Relaxed structures from a DFT study of the gas-phase insertion MoCl5 + SiCl2 → Mo(SiCl3)Cl4

They can include metastable forms and fragments. Learned potentials proposed many of the starting structures.

A free molecule (7 Cl, 1 Mo and 1 Si atoms, doublet), relaxed in ωB97X-D3(BJ):
9
pbc="F F F"
Mo 0.151 -0.919 -0.632
Cl 1.176 -0.853 -2.599
Cl 1.867 -1.105 0.842
Cl -0.464 -3.018 -0.206
Cl -1.994 -0.377 -1.137
Cl -2.025 1.95 1.121
Si -0.235 1.057 0.846
Cl 0.752 1.84 -0.791
Cl 0.772 1.424 2.557

The reactants' complex (7 Cl, 1 Mo and 1 Si atoms, doublet), relaxed in ωB97X-D3(BJ):
9
pbc="F F F"
Mo -0.348 0.963 0.197
Cl 1.679 1.345 -0.647
Cl -0.147 2.308 1.961
Cl -2.181 -0.113 0.919
Cl -1.427 2.465 -1.044
Cl -0.452 -0.745 -1.639
Cl 1.959 -2.859 -0.976
Si 0.084 -2.465 -0.161
Cl 0.834 -0.898 1.391
